Crystal record: PtTa2Te3Se3 (Cm)

PtTa2Te3Se3 was built from PtTa2Se6 (C2/m; itself a constructed crystal) by replacing 50% of the Se by Te in an ordered pattern.

How was it computed?
The geometry is from r2SCAN+rVV10 (our DFT code, 500 eV cutoff) under symmetry constraints. Single-point runs followed with the hybrid HSE06 (our DFT code). Values from rVV10 (our DFT code) follow a separate relaxation.

Computing times, on virtual CPUs of a shared AMD EPYC server
Method | k-points | One run
r2SCAN+rVV10 (our DFT code) | 9×9×9 | 4.7 min on 2 CPUs
r2SCAN+rVV10 (VASP) | 9×9×9 | not given
rVV10 (our DFT code) | 9×9×9 | 3.6 min on 2 CPUs
r2SCAN (our DFT code) | 9×9×9 | 2.5 min on 6 CPUs
HSE06 (our DFT code) | 9×9×9 | 3.1 min on 16 CPUs
One run is the wall time to compute the 9-atom cell from scratch, at fixed geometry with those k-points, plus any analysis of its bands, orbitals and charges, which differs between methods.

HSE06 tends to make a metal's bands too wide and its moments too large, so a GGA is often nearer to measurement. The density of states is a broadened average over interpolated bands, and can be 20% or more from the value at the Fermi level itself.

Where are the atoms?
Monoclinic, Cm (No. 8), with a = 13.307 Å, b = 3.479 Å, c = 11.008 Å, β = 118.3°
Se 2a (0.9898, 0, 0.7730), 2a (0.2036, 0, 0.1258), 2a (0.6802, 0, 0.5356)
Te 2a (0.9989, 0, 0.2396), 2a (0.7700, 0, 0.8688), 2a (0.3586, 0, 0.4618)
Ta 2a (0.6800, 0, 0.2867), 2a (0.3260, 0, 0.7093)
Pt 2a (0.9928, 0, 0.9993)

What does the calculation predict?
Property | Method and value
Formation energy (eV/atom) | r2SCAN+rVV10 gives −0.571, rVV10 gives −0.428
Volume per atom (Å³) | r2SCAN+rVV10 gives 24.93, rVV10 gives 25.73
Density of states within 0.4 eV of E_F (states/eV per atom) | r2SCAN+rVV10 gives 0.22, HSE06 gives 0.16, rVV10 gives 0.26

It has no band gap in r2SCAN+rVV10. It has none in HSE06 either.

What is known of its stability?
Its r2SCAN+rVV10 energy of mixing from PtTa2Se6 and PtTa2Te6 in the C2/m structure is +8 meV/atom.